Relaxed structures: amorphous Fe76Co14B10

A learned potential made each cell by melting and quenching, and DFT then relaxed it at 0 K.

A cell of the glass, with its volume free (10 B, 14 Co and 76 Fe atoms), relaxed in r2SCAN:
100
Lattice="10.3978 0 0 0 10.3978 0 0 0 10.3978" pbc="T T T"
Fe 2.812 5.979 0.041
Fe 2.327 0.328 0.184
Fe 4.936 10.125 0.417
Fe 8.157 10.244 0.539
Fe 10.096 3.379 0.688
Fe 6.102 8.149 0.831
Co 0.445 9.333 0.828
Fe 3.838 3.971 1.124
Co 3.212 8.668 1.067
Co 7.193 6.186 1.328
Fe 8.813 8.05 1.258
Co 1.905 2.366 1.632
Co 7.816 3.94 1.591
Fe 9.589 5.738 1.597
Co 1.212 7.162 1.608
Co 5.706 2.28 1.704
Fe 4.365 6.734 1.701
Fe 1.518 4.739 1.783
Fe 0.036 0.969 2.014
Fe 3.749 0.951 2.278
Fe 6.454 0.211 2.391
Fe 8.327 1.875 2.462
Fe 5.667 4.69 2.452
B 6.984 8.588 2.637
Co 1.853 9.971 2.641
Fe 10.194 3.423 3.043
Fe 8.665 9.784 2.969
Fe 4.702 9.065 3.056
Fe 3.326 5.431 3.317
Fe 6.06 6.877 3.424
Fe 2.607 7.751 3.455
Co 8.392 7.401 3.607
Fe 8.189 5.034 3.742
Fe 0.177 8.469 3.724
Co 6.659 3.038 3.771
Fe 3.926 3.154 3.865
B 1.722 3.94 3.873
Fe 0.537 5.829 3.893
Fe 1.773 1.779 3.969
Fe 5.15 1.016 4.3
B 8.723 2.826 4.419
Fe 10.025 0.734 4.484
Fe 7.561 0.987 4.61
Fe 6.656 9.083 4.797
Fe 1.945 9.923 4.947
Fe 5.382 4.935 4.985
B 8.863 8.978 5.018
Fe 4.348 7.328 5.08
B 2.209 3.128 5.448
Fe 0.061 3.807 5.381
Fe 2.453 5.214 5.429
Fe 9.397 6.767 5.696
Fe 1.563 7.449 5.651
Fe 4.151 9.667 5.658
Fe 6.793 6.646 5.842
Co 6.005 2.683 5.92
Fe 3.559 1.546 6.03
Fe 7.885 4.329 6.005
B 8.41 10.255 6.139
Fe 8.881 1.958 6.346
B 0.72 5.67 6.422
Fe 0.023 9.384 6.436
Fe 0.966 1.51 6.465
Fe 3.901 3.839 6.598
B 2.481 0.02 6.945
Fe 6.425 0.405 6.906
Fe 5.499 8.452 7.094
Fe 4.37 6.219 7.233
Fe 8.139 8.418 7.152
Fe 1.537 3.821 7.403
Fe 2.864 8.404 7.359
B 8.024 6.124 7.46
Fe 9.644 4.965 7.646
Fe 6.127 4.657 7.716
Fe 0.216 7.357 7.831
Fe 5.017 2.271 7.991
Fe 7.473 2.718 8.076
Co 2.17 5.948 8.08
Fe 8.632 0.534 8.282
Fe 2.523 1.74 8.332
Fe 4.232 10.276 8.38
Fe 9.994 2.848 8.537
Co 6.475 6.889 8.51
Co 1.197 10.048 8.489
Fe 3.853 4.224 8.959
Fe 6.769 9.174 9.106
Fe 9.557 9.024 9.257
Fe 8.567 6.897 9.449
Fe 4.356 7.887 9.407
Fe 6.364 1.053 9.514
Fe 1.81 8.044 9.594
Fe 8.217 4.603 9.665
Fe 0.403 5.426 9.765
Fe 1.844 3.432 9.925
Fe 0.078 1.084 10.008
Fe 6.026 3.417 10.057
Fe 4.05 1.923 10.224
Fe 5.437 5.668 10.165
Fe 8.247 2.16 10.363
B 10.348 7.387 10.38

A cell of the glass, with its volume free (10 B, 14 Co and 76 Fe atoms), relaxed in r2SCAN:
100
Lattice="10.3978 0 0 0 10.3978 0 0 0 10.3978" pbc="T T T"
Fe 3.795 7.959 0.005
Fe 1.277 7.58 0.16
Fe 6.156 9.792 0.275
Co 9.319 6.91 0.366
Fe 7.911 1.785 0.452
Fe 4.177 3.652 0.463
Fe 6.681 4.183 0.463
Co 0.262 1.622 0.696
Fe 1.832 9.757 0.875
Fe 2.838 1.669 1.017
Fe 9.109 4.393 1.037
Co 1.054 3.816 1.172
Fe 4.722 5.886 1.179
Fe 7.917 8.463 1.221
Fe 5.525 1.737 1.502
Fe 9.086 0.171 1.739
Fe 0.759 6.057 1.77
Fe 7 6.146 1.907
Fe 5.334 8.122 1.916
B 7.547 3.14 1.953
Fe 2.791 7.461 2.212
Fe 3.88 10.043 2.241
B 3.926 2.921 2.419
Fe 0.072 8.587 2.367
Co 2.822 5.019 2.611
Co 9.605 2.461 2.658
Fe 5.612 4.001 2.724
Co 6.703 10.249 2.662
Fe 0.979 0.585 2.77
Fe 1.959 2.736 2.982
Fe 9.07 6.694 2.984
B 1.973 9.206 3.101
B 8.496 9.124 3.154
Fe 0.124 4.506 3.37
Fe 7.391 1.91 3.477
Fe 7.955 4.489 3.476
Fe 6.928 7.861 3.626
Fe 4.863 1.615 3.807
Fe 4.942 6.289 3.768
Fe 1.05 6.973 4.189
Co 9.198 0.443 4.275
Fe 5.237 9.366 4.292
Fe 2.883 0.346 4.39
Fe 3.84 3.875 4.386
Fe 3.141 8.354 4.565
B 7.487 9.654 4.58
Fe 0.993 1.849 4.908
Fe 9.016 8.223 4.937
Fe 0.738 9.519 4.978
Fe 9.264 3.131 5.072
Fe 6.292 3.382 5.057
Co 9.539 5.683 5.195
Fe 7.089 6.145 5.175
Fe 1.356 4.21 5.32
Fe 3.01 5.956 5.425
Fe 6.467 0.796 5.552
Fe 3.862 2.151 6.031
Fe 4.788 7.433 6.082
B 0.207 7.675 6.122
B 0.912 6.099 6.265
B 3.121 4.084 6.402
Fe 5.069 4.914 6.416
Fe 6.731 8.706 6.357
Fe 4.435 10.075 6.484
Fe 8.528 10.115 6.513
Fe 2.082 0.231 6.72
Co 8.053 2.098 6.754
Fe 7.626 4.521 6.828
Fe 2.201 7.793 6.804
Fe 10.261 1.341 6.856
Fe 8.729 7.011 6.97
Co 5.794 2.583 7.305
Fe 1.715 2.736 7.312
Fe 10.047 4.538 7.298
Fe 0.072 9.33 7.556
Fe 6.514 6.653 7.662
Fe 1.99 5.246 7.775
Fe 6.735 0.384 8.325
Fe 3.625 1.283 8.271
Co 3.84 3.783 8.31
Fe 4.158 6.427 8.341
Fe 0.207 7.166 8.382
Fe 5.224 8.724 8.441
Co 9.102 0.763 8.83
Fe 7.701 3.078 8.847
Co 5.884 4.69 8.808
Fe 8.022 8.521 8.826
Fe 2.315 9.121 8.767
B 2.262 6.997 8.888
Fe 1.224 0.847 9.078
Fe 8.376 5.6 9.073
Fe 10.099 3 9.171
Fe 5.506 2.112 9.588
Co 2.04 3.126 9.631
Fe 0.433 5.258 9.716
Fe 4.004 0.03 10.147
Fe 6.31 7.112 10.094
Fe 10.103 9.303 10.075
B 8.121 10.132 10.229
Fe 2.713 5.532 10.392

A cell of the glass, with its volume free (10 B, 14 Co and 76 Fe atoms), relaxed in r2SCAN:
100
Lattice="10.3888 0 0 0 10.3888 0 0 0 10.3888" pbc="T T T"
Fe 2.606 6.36 0.022
Co 1.407 8.387 0.067
Fe 1.329 0.729 0.289
Co 9.107 1.502 0.721
Fe 4.809 6.668 0.657
Fe 6.999 7.417 0.907
Fe 9.539 7.622 1.024
Fe 9.425 4.555 1.183
B 4.624 0.477 1.279
Fe 3.075 2.247 1.286
B 0.977 6.661 1.302
Fe 3.509 8.737 1.314
Fe 6.71 4.762 1.375
Co 1.579 4.653 1.509
Fe 8.123 9.553 1.529
Fe 6.745 0.999 1.577
Fe 0.6 2.265 1.855
B 8.298 6.144 1.909
Fe 5.387 2.829 2.02
Fe 0.087 10.213 2.067
Fe 5.709 8.975 2.221
Co 7.947 3.042 2.367
Fe 4.043 4.759 2.374
Fe 2.512 0.285 2.533
Fe 1.3 8.383 2.571
Fe 2.576 6.549 2.709
B 4.424 7.383 2.756
B 2.082 3.298 2.891
Co 6.062 6.299 2.894
Fe 10.32 6.314 3.081
Co 8.988 1.12 3.175
Fe 10.311 3.813 3.332
Fe 7.822 7.65 3.309
Fe 4.8 0.584 3.362
Co 8.206 5.159 3.689
Fe 9.655 8.84 3.882
Fe 7.265 10.03 3.911
Fe 3.736 2.927 4.028
Fe 6.594 1.874 4.137
Fe 3.393 8.747 4.068
Fe 1.108 1.909 4.262
Fe 6.097 4.209 4.278
Fe 1.854 4.761 4.384
Fe 4.244 6.081 4.527
Co 5.617 8.245 4.45
Fe 1.218 9.845 4.586
Fe 8.661 2.898 4.784
B 9.984 5.074 4.882
Fe 3.101 0.789 5.084
Fe 1.636 7.228 5.069
Fe 9.253 6.909 5.251
Fe 9.362 0.465 5.37
Fe 6.772 6.475 5.392
Fe 7.833 8.787 5.869
Fe 5.044 9.998 5.921
Fe 4.99 2.236 6.017
B 6.948 3.006 5.95
Fe 0.293 3.521 6.01
Fe 2.5 2.868 6.348
Fe 8.246 4.667 6.321
Fe 3.097 5.217 6.416
Fe 7.088 0.817 6.507
Fe 0.195 8.64 6.478
Fe 4.54 7.406 6.631
Fe 2.743 9.214 6.559
Fe 1.017 0.924 6.741
Fe 5.73 4.893 6.856
Fe 0.299 5.83 6.867
B 3.287 0.985 7.126
Fe 8.935 2.227 7.228
Fe 8.191 6.857 7.507
Fe 9.069 10.013 7.704
Co 6.385 9.071 7.752
B 0.722 2.818 7.883
Fe 2.05 7.202 7.906
Fe 6.657 2.799 7.991
Fe 4.239 3.273 8.097
Fe 5.075 0.698 8.186
Fe 1.891 4.523 8.331
B 7.441 4.873 8.332
Co 9.525 4.236 8.437
Fe 1.447 9.755 8.518
Fe 4.031 5.807 8.565
Fe 10.106 7.776 8.702
Fe 2.433 1.947 8.843
Fe 6.146 6.888 8.875
Co 10.183 1.393 8.957
Co 3.882 8.253 9.046
Fe 7.49 0.747 9.297
Fe 7.916 8.537 9.445
Co 5.844 4.543 9.575
Fe 0.377 5.85 9.826
Fe 8.29 5.93 9.935
Fe 3.473 0.06 9.989
Co 5.253 1.965 10.136
Fe 7.878 3.193 10.051
Fe 0.737 3.257 10.113
Fe 9.784 9.784 10.11
Fe 5.73 9.445 10.224
Fe 3.633 4.1 10.35

A cell of the glass, with its volume free (10 B, 14 Co and 76 Fe atoms), relaxed in r2SCAN:
100
Lattice="10.3781 0 0 0 10.3781 0 0 0 10.3781" pbc="T T T"
Fe 1.567 2.2 0.397
Fe 9.845 0.937 0.627
Fe 9.926 3.641 0.554
Fe 2.481 7.085 0.608
B 1.51 0.105 0.817
Fe 5.647 4.061 0.822
Fe 0.342 8.66 0.778
Co 7.49 0.593 0.972
Fe 1.717 4.725 1.007
B 4.295 2.06 1.225
B 0.614 6.617 1.525
Fe 8.797 7.114 1.49
Fe 6.778 8.825 1.521
Fe 5.008 0.106 1.58
Fe 6.49 6.189 1.854
Fe 4.744 7.749 1.927
Fe 2.788 9.183 1.874
Co 4.029 5.558 2.016
Fe 6.302 2.191 2.071
Fe 3.213 3.404 2.238
Fe 7.827 4.117 2.151
Fe 2.779 1.082 2.506
Fe 8.808 1.97 2.488
Fe 9.954 5.126 2.647
Fe 8.94 9.447 2.64
Fe 0.587 0.28 2.696
Fe 0.794 2.856 2.869
Fe 0.894 8.033 2.972
Co 1.757 5.769 3.146
Fe 5.664 4.293 3.453
Fe 6.905 0.246 3.558
Fe 7.039 7.916 3.644
Fe 4.663 1.852 3.759
Fe 3.242 7.392 3.782
Fe 4.659 9.563 3.775
Co 7.7 5.595 3.988
B 2.63 2.513 4.164
Fe 3.478 4.427 4.24
Fe 9.409 7.171 4.283
Fe 2.319 9.634 4.335
Fe 7.18 2.642 4.413
Co 9.317 3.684 4.507
Co 5.299 6.513 4.499
Co 9.196 1.177 4.673
Fe 0.074 9.485 4.787
Fe 1.039 4.65 5.014
Fe 1.14 1.428 5.124
B 5.551 0.668 5.218
Fe 8.258 9.311 5.227
Fe 1.302 7.39 5.438
Fe 5.968 9 5.699
Fe 3.482 0.851 5.821
B 4.678 4.622 5.932
Fe 3.101 6 5.889
Fe 6.812 4.638 5.955
Fe 7.462 7.098 6.014
Fe 5.388 2.666 6.137
Co 3.689 8.503 6.076
Co 2.711 3.27 6.205
Fe 9.282 5.477 6.249
Fe 7.319 0.886 6.269
Fe 0.086 3.162 6.671
Fe 9.783 8.019 6.714
Fe 1.504 9.566 6.733
Fe 9.741 0.446 6.925
Fe 5.221 6.299 6.973
Fe 8.086 2.946 7.232
Fe 5.364 0.241 7.4
Fe 1.037 5.749 7.463
Fe 1.732 1.522 7.691
Fe 7.69 8.997 7.728
Fe 3.554 4.687 7.933
B 6.342 2.013 8.006
Fe 4.06 2.206 8.137
Co 7.246 5.923 8.082
Fe 3.202 7.2 8.099
Co 5.442 8.229 8.076
Fe 3.282 9.842 8.269
B 9.75 9.227 8.41
Fe 9.323 4.558 8.544
Fe 5.897 4.014 8.561
Fe 7.985 0.785 8.802
Fe 1.107 7.913 8.796
Fe 9.967 2.178 8.878
Fe 1.397 3.808 8.9
Fe 9.117 7.16 8.883
Co 0.787 10.375 9.214
B 2.345 5.663 9.429
Fe 6.133 9.861 9.663
Fe 4.804 6.004 9.839
Fe 6.784 7.461 9.935
Fe 5.588 1.772 9.995
Co 0.239 5.919 10.074
Fe 3.557 3.672 10.15
Fe 4.218 8.567 10.157
B 2.207 9.184 10.176
Fe 8.587 9.168 10.233
Co 3.326 0.702 10.277
Fe 7.787 2.793 10.258
Fe 7.791 5.25 10.341
